Relaxed point defects in CoB (Pnma)

Each is one defect in a periodic cell, named by the atoms that it adds and removes. Nearby atoms may have rearranged, and its site needn't be the most stable one. Unless it was free, the lattice is the bulk crystal's, which may come from another functional.

One interstitial N atom (B40Co40N, net moment 0.9 μB), relaxed in r2SCAN with the lattice free:
81
Lattice="5.1524 -6.1428 3.8501 0.0234 12.2881 -7.7277 -0.0081 9.2373 3.8973" pbc="T T T"
N 0.025 15.364 -5.785
Co 1.702 8.455 -5.296
B 0.196 9.96 -5.306
Co 1.707 11.49 -5.307
B 0.195 12.897 -5.292
B 0.248 16.546 -5.111
B 2.772 9.979 -4.349
Co 0.929 6.913 -3.367
B 2.433 8.44 -3.36
Co 0.949 9.983 -3.361
B 2.422 11.538 -3.376
Co 0.94 13.052 -3.375
B 2.431 14.606 -3.371
Co 0.965 19.221 -3.351
Co 0.974 16.191 -3.324
B 4.954 8.039 -2.609
Co 3.489 3.84 -2.415
B 5.004 5.302 -2.434
Co 3.451 6.827 -2.422
Co 3.456 10.065 -2.418
Co 3.495 13.095 -2.414
B 0.17 3.838 -1.441
Co 1.651 5.371 -1.435
B 0.183 6.924 -1.441
Co 1.686 8.464 -1.438
B 0.177 9.988 -1.441
Co 1.656 11.541 -1.42
B 0.184 13.065 -1.437
Co 1.665 14.609 -1.428
B 0.183 16.149 -1.414
Co 4.259 2.298 -0.495
B 2.765 3.826 -0.488
Co 4.25 5.333 -0.478
B 2.742 6.906 -0.475
Co 4.206 8.38 -0.463
B 2.742 10.019 -0.453
B 2.71 13.087 -0.46
Co 4.229 14.601 -0.472
B 2.724 16.129 -0.473
Co 4.197 11.635 -0.425
Co 0.982 0.662 0.433
B 2.437 2.277 0.46
Co 0.972 3.916 0.471
B 2.437 5.39 0.482
Co 0.929 6.964 0.486
B 2.414 8.47 0.496
Co 0.919 9.998 0.502
B 2.382 11.543 0.519
Co 0.903 13.07 0.526
B 2.384 14.593 0.503
B 4.995 -0.768 1.445
Co 3.523 0.755 1.428
B 5.002 2.308 1.448
Co 3.492 3.832 1.445
B 4.996 5.373 1.449
Co 3.528 6.925 1.443
B 5.008 8.458 1.448
Co 3.522 10.008 1.453
B 5.002 11.555 1.484
Co 1.722 2.232 2.425
Co 1.728 5.469 2.429
B 0.175 6.995 2.442
Co 1.689 8.456 2.423
B 0.169 9.978 2.421
Co 1.649 11.526 2.452
Co 4.204 -3.894 3.332
Co 4.238 -0.756 3.382
B 2.757 0.759 3.384
Co 4.23 2.314 3.368
B 2.746 3.857 3.367
Co 4.25 5.384 3.375
B 2.786 6.94 3.402
Co 4.268 8.464 3.379
B 2.789 9.991 3.386
B 2.447 5.405 4.377
B 2.461 8.447 4.364
B 4.984 -0.601 5.3
B 4.983 2.337 5.313
Co 3.477 3.842 5.304
B 4.988 5.385 5.319
Co 3.505 6.924 5.332

One interstitial Ni atom (B40Co40Ni, net moment 1.2 μB), relaxed in r2SCAN with the lattice free:
81
Lattice="5.1974 6.0962 -3.8704 -0.044 12.1953 -7.7958 -10.3769 -3.0453 11.6397" pbc="T T T"
B 2.706 16.037 -8.325
Co 0.742 12.837 -7.372
Ni 2.327 14.477 -7.261
B -0.255 11.406 -6.371
B -0.256 14.481 -6.442
B 0.139 9.911 -5.403
Co 1.61 11.443 -5.385
B 0.041 12.932 -5.406
Co -0.821 8.385 -4.459
B 2.738 9.92 -4.412
Co -0.974 11.424 -4.448
B -2.465 12.95 -4.42
Co -1.03 14.474 -4.423
Co 0.909 6.85 -3.434
B 2.41 8.386 -3.444
Co 0.911 9.92 -3.423
B -2.821 11.421 -3.445
B -0.125 5.304 -2.465
B -0.154 8.383 -2.474
B -0.124 11.465 -2.451
Co -1.687 12.917 -2.473
Co -1.58 6.689 -2.437
Co -1.58 10.079 -2.411
B -2.105 8.381 -1.694
B 0.144 3.813 -1.506
Co 1.701 5.331 -1.487
B 0.254 6.821 -1.475
B -5.163 9.933 -1.522
Co -3.585 11.423 -1.499
Co -3.534 14.456 -1.515
Co -3.911 8.387 -1.326
Co -0.956 2.29 -0.554
Co -0.951 5.335 -0.511
B -2.446 6.876 -0.54
Co -0.711 8.372 -0.478
B -2.446 9.905 -0.531
Co 0.794 3.923 0.446
B -2.784 5.344 0.426
Co -4.302 12.966 0.432
Co -4.293 6.841 0.466
B -2.774 8.387 0.466
Co -4.301 9.938 0.463
Co -1.716 0.759 1.385
Co -1.722 3.81 1.399
B -0.212 5.355 1.444
Co -1.689 6.874 1.404
B -5.398 8.384 1.39
Co -6.898 9.925 1.406
B -5.379 11.436 1.374
Co -6.901 12.934 1.398
Co -3.513 2.278 2.4
B -4.94 3.843 2.403
Co -3.509 5.342 2.401
B -5.035 6.873 2.38
Co -3.543 8.39 2.387
B -5.039 9.903 2.363
B -7.65 6.848 3.34
Co -6.146 8.376 3.312
B -7.677 9.864 3.308
B -2.423 3.807 3.378
Co -6.112 5.37 3.382
Co -4.245 3.805 4.341
B -7.979 5.344 4.307
Co -4.273 6.88 4.317
B -8.009 8.381 4.308
Co -4.248 0.725 4.357
B -2.771 2.272 4.353
B -5.327 2.276 5.346
Co -6.891 3.8 5.275
B -5.409 5.339 5.284
Co -6.882 6.894 5.288
B -5.034 0.756 6.284
B -5.048 3.802 6.259
Co -8.737 5.352 6.263
Co -6.133 -0.754 7.241
B -7.633 0.766 7.241
Co -6.155 2.258 7.226
B -7.64 3.812 7.223
B -7.964 -0.76 8.205
B -7.968 2.284 8.198
Co -8.813 -0.759 10.043

One interstitial F atom (B40Co40F, net moment 1.7 μB), relaxed in r2SCAN with the lattice free:
81
Lattice="5.1795 -6.0648 3.8853 0.0664 12.1644 -7.8055 0.0174 9.1343 3.9202" pbc="T T T"
B 0.168 12.941 -5.755
Co 1.85 11.356 -5.451
B 0.233 9.907 -5.39
B 0.238 15.951 -5.356
B 2.813 6.875 -4.391
B 2.822 9.898 -4.401
F 0.143 12.658 -4.365
B 2.454 5.322 -3.405
Co 0.97 6.88 -3.397
B 2.467 8.393 -3.419
Co 0.963 9.923 -3.428
B 2.507 11.425 -3.435
B 2.665 14.528 -3.415
Co 1.005 15.896 -3.4
Co 1.006 18.988 -3.432
Co 1.391 13.156 -3.131
B 5.048 5.271 -2.539
B 5.044 8.432 -2.467
Co 3.565 9.926 -2.481
Co 3.479 6.837 -2.448
Co 3.67 12.929 -2.435
B 0.188 3.789 -1.479
Co 1.661 5.313 -1.46
B 0.207 6.844 -1.473
B 0.211 9.874 -1.453
Co 1.693 11.404 -1.458
B 0.185 12.921 -1.467
Co 1.742 17.505 -1.455
Co 1.701 8.386 -1.448
B 0.222 15.987 -1.428
Co 1.765 14.545 -1.349
Co 4.3 2.322 -0.515
B 2.717 3.761 -0.494
Co 4.055 5.131 -0.486
B 2.75 6.835 -0.471
Co 4.169 8.516 -0.49
B 2.779 9.912 -0.487
Co 4.321 11.394 -0.494
B 2.816 12.937 -0.494
Co 4.318 14.478 -0.499
Co 1.02 0.748 0.386
B 2.45 2.272 0.46
Co 0.909 3.799 0.484
B 2.35 5.307 0.514
Co 0.936 6.839 0.513
B 2.421 8.366 0.506
Co 0.961 9.889 0.508
B 2.459 11.419 0.47
Co 0.963 12.923 0.495
B 5.043 -0.748 1.437
Co 3.563 0.781 1.428
B 5.06 2.313 1.439
Co 3.563 12.906 1.416
Co 3.533 3.785 1.487
B 4.99 5.293 1.53
Co 3.496 6.827 1.48
B 5.033 8.4 1.501
Co 3.562 9.92 1.482
B 5.089 11.418 1.455
Co 1.726 2.295 2.406
Co 1.7 8.363 2.441
B 0.198 9.887 2.436
Co 1.702 11.41 2.439
Co 1.663 5.294 2.457
B 0.206 6.835 2.459
Co 4.249 -3.802 3.404
Co 4.284 -0.752 3.371
B 2.87 0.772 3.376
Co 4.343 2.295 3.395
B 2.798 3.827 3.41
Co 4.273 5.334 3.422
B 2.781 6.84 3.422
Co 4.315 8.378 3.42
B 2.861 9.902 3.399
B 2.43 5.327 4.391
B 2.487 8.364 4.352
Co 3.565 6.837 5.347
B 5.023 -0.753 5.365
B 5.043 2.302 5.371
Co 3.544 3.851 5.364
B 5.054 5.344 5.364

One interstitial O atom (B40Co40O, net moment 0.5 μB), relaxed in r2SCAN with the lattice free:
81
Lattice="5.1709 -6.14 3.9098 -0.0198 12.2585 -7.8262 10.3208 -3.1029 11.7063" pbc="T T T"
B 2.711 9.927 -4.409
Co 1.069 6.743 -3.54
B 2.379 8.403 -3.455
B 4.991 5.369 -2.481
Co 3.513 6.885 -2.481
B 4.979 8.408 -2.456
B 5.344 3.862 -1.541
Co 6.798 5.343 -1.47
B 5.315 6.882 -1.485
B 5.302 9.926 -1.488
Co 4.13 2.51 -0.701
B 2.685 3.861 -0.523
Co 4.23 5.348 -0.531
B 2.341 2.317 0.464
Co 6.079 3.877 0.491
B 7.564 5.327 0.481
Co 6.055 6.865 0.467
B 7.554 8.39 0.453
O 4.724 1.605 0.699
Co 8.635 3.776 1.448
Co 8.659 6.848 1.437
B 4.994 -0.821 1.493
Co 3.417 0.6 1.484
B 5.07 2.441 1.704
B 5.331 -2.327 2.432
Co 6.857 2.226 2.441
Co 6.82 5.354 2.438
Co 6.827 -0.768 2.453
B 5.316 3.918 2.476
B 5.343 0.644 2.62
Co 4.245 -3.839 3.404
B 7.931 0.734 3.406
Co 9.394 2.267 3.398
B 7.899 3.795 3.407
Co 9.383 5.307 3.387
Co 9.413 8.407 3.351
Co 4.238 -0.839 3.452
Co 6.071 -5.373 4.395
Co 6.068 -2.322 4.402
B 7.573 -0.78 4.387
Co 6.099 0.722 4.427
B 7.578 2.265 4.39
Co 11.246 3.778 4.354
Co 11.228 6.847 4.357
Co 8.65 0.724 5.343
B 10.14 2.242 5.342
B 10.131 5.319 5.287
Co 8.626 -2.262 5.367
B 10.142 -0.769 5.357
Co 8.651 3.784 5.368
B 10.503 3.753 6.245
Co 6.847 -3.859 6.337
B 10.489 0.737 6.327
Co 11.998 2.218 6.277
Co 11.924 5.299 6.314
Co 6.806 -0.801 6.351
B 7.896 -5.412 7.344
B 7.917 -2.327 7.312
Co 9.395 -0.762 7.322
B 13.079 0.72 7.286
Co 9.383 2.213 7.295
B 13.142 3.771 7.264
Co 9.401 -3.893 7.354
B 12.776 2.234 8.237
Co 11.25 -2.332 8.288
B 12.736 -0.804 8.279
Co 11.247 0.738 8.286
Co 8.672 -2.32 9.243
Co 13.821 0.776 9.177
B 10.152 -6.947 9.289
B 10.174 -3.866 9.268
B 10.149 -0.794 9.259
B 10.492 -5.409 10.245
Co 11.989 -3.88 10.24
B 10.498 -2.331 10.225
Co 11.971 -0.801 10.228
B 13.063 -5.415 11.216
B 13.007 -2.363 11.187
B 12.734 -6.946 12.188
B 12.708 -3.9 12.172
Co 13.804 -5.422 13.176

One interstitial Cu atom (B40Co40Cu, net moment 0.3 μB), relaxed in r2SCAN with the lattice free:
81
Lattice="5.1513 6.1208 -3.8568 -0.0452 12.2465 -7.767 -10.2871 -3.0223 11.6516" pbc="T T T"
B 2.722 16.104 -8.257
Co 0.781 13.149 -7.304
B 2.377 14.565 -7.283
Co 0.894 16.093 -7.288
Cu 2.31 11.448 -7.187
B -0.173 11.536 -6.379
B -0.225 14.6 -6.318
B 1.769 10.135 -5.707
B 0.031 9.944 -5.38
B 0.057 13.096 -5.339
Co 1.592 11.875 -5.114
Co -0.951 8.437 -4.414
Co -0.915 11.518 -4.406
B -2.44 13.041 -4.394
Co -0.967 14.604 -4.39
B 2.83 9.974 -4.325
Co 0.937 9.99 -3.48
Co 0.911 6.911 -3.382
B 2.421 8.423 -3.402
B -2.757 11.505 -3.443
B -0.198 5.386 -2.457
Co -1.651 9.975 -2.462
Co -1.664 13.034 -2.462
Co -1.575 7.037 -2.406
B -0.141 8.476 -2.449
B -0.158 11.528 -2.445
Co -3.551 14.558 -1.569
B 0.236 3.846 -1.454
Co 1.661 5.374 -1.464
B 0.205 6.931 -1.463
Co -3.523 8.426 -1.472
B -5.016 9.988 -1.498
Co -3.507 11.486 -1.507
Co -0.902 2.307 -0.502
Co -0.912 5.402 -0.506
Co -0.881 8.5 -0.478
B -2.41 9.973 -0.51
B -2.324 7.026 -0.427
Co -4.271 9.983 0.449
B -2.712 5.45 0.539
B -2.736 8.507 0.504
Co -4.393 12.853 0.452
Co -4.267 7.028 0.565
Co -1.679 0.791 1.424
Co -1.656 3.869 1.426
B -0.151 5.391 1.445
B -5.346 8.478 1.431
Co -6.862 9.986 1.427
B -5.44 11.464 1.429
Co -6.855 13.074 1.417
Co -1.643 6.964 1.472
Co -3.484 2.349 2.399
B -4.965 3.882 2.373
Co -3.489 5.405 2.413
B -4.988 6.94 2.425
B -5.038 9.983 2.42
Co -3.487 8.518 2.452
Co -6.06 5.393 3.343
B -7.575 6.858 3.279
Co -5.973 8.455 3.34
B -2.421 3.87 3.385
B -7.602 10.051 3.367
Co -4.223 0.779 4.321
B -2.739 2.326 4.34
B -7.899 5.36 4.292
Co -4.225 3.894 4.351
Co -4.225 6.948 4.379
B -5.298 2.351 5.308
Co -6.777 3.891 5.313
B -5.246 5.38 5.342
Co -6.657 6.809 5.378
B -4.967 0.796 6.249
B -4.939 3.871 6.303
Co -8.673 5.275 6.277
Co -6.108 -0.75 7.214
B -7.555 0.833 7.253
Co -6.017 2.349 7.262
B -7.517 3.871 7.279
B -7.894 -0.71 8.219
B -7.872 2.357 8.235
Co -8.591 -0.687 10.176

One interstitial He atom (B40Co40He, net moment 0.2 μB), relaxed in r2SCAN with the lattice free:
81
Lattice="5.1847 -6.1056 3.8471 -0.0169 12.1603 -7.752 10.302 -3.0682 11.6062" pbc="T T T"
B 2.712 9.873 -4.382
Co 0.945 6.818 -3.481
B 2.398 8.348 -3.426
B 5.006 5.291 -2.456
Co 3.516 6.827 -2.461
B 4.975 8.355 -2.456
B 5.334 3.763 -1.497
Co 6.831 5.286 -1.486
B 5.328 6.82 -1.487
B 5.28 9.875 -1.493
Co 4.234 2.241 -0.518
B 2.751 3.762 -0.52
Co 4.264 5.288 -0.533
B 2.398 2.262 0.466
Co 6.075 3.757 0.465
B 7.566 5.297 0.452
Co 6.041 6.805 0.471
B 7.438 8.351 0.487
B 4.982 -0.85 1.376
Co 8.634 3.765 1.403
Co 3.507 0.768 1.471
B 4.978 2.243 1.45
Co 8.565 6.842 1.451
B 5.414 0.637 2.15
Co 6.85 -0.818 2.336
B 5.341 -2.317 2.375
Co 6.827 2.188 2.366
B 5.314 3.762 2.402
Co 6.79 5.275 2.408
Co 4.22 -0.818 3.348
B 8.022 0.701 3.306
Co 9.391 2.248 3.33
Co 9.353 5.29 3.339
Co 4.247 -3.791 3.369
B 7.863 3.754 3.351
Co 9.325 8.341 3.401
He 5.009 1.282 3.854
Co 6.11 -5.355 4.324
Co 6.096 -2.289 4.321
B 7.655 -0.85 4.297
Co 6.323 0.584 4.338
B 7.561 2.239 4.316
Co 11.179 3.764 4.326
Co 11.193 6.81 4.313
Co 8.661 -2.314 5.247
B 10.155 -0.82 5.29
Co 8.669 0.714 5.277
B 10.113 2.234 5.286
Co 8.602 3.763 5.285
B 10.099 5.29 5.292
B 10.43 3.762 6.245
Co 6.792 -3.818 6.271
Co 6.786 -0.792 6.295
B 10.465 0.702 6.257
Co 11.925 2.227 6.257
Co 11.929 5.293 6.258
B 7.891 -5.336 7.241
Co 9.185 -3.633 7.248
B 7.808 -2.262 7.246
Co 9.364 -0.812 7.224
B 13.032 0.702 7.228
Co 9.342 2.25 7.231
B 13.057 3.764 7.22
Co 11.212 -2.347 8.199
B 12.715 -0.826 8.183
Co 11.209 0.691 8.184
B 12.698 2.225 8.178
Co 13.802 0.698 9.144
B 10.13 -6.871 9.151
Co 8.589 -2.262 9.217
B 10.114 -0.795 9.171
B 10.053 -3.73 9.318
B 10.455 -5.341 10.101
Co 11.945 -3.87 10.101
Co 11.959 -0.805 10.136
B 10.456 -2.266 10.175
B 13.052 -5.371 11.083
B 13.046 -2.33 11.099
B 12.698 -6.87 12.061
B 12.706 -3.847 12.061
Co 13.79 -5.38 13.011
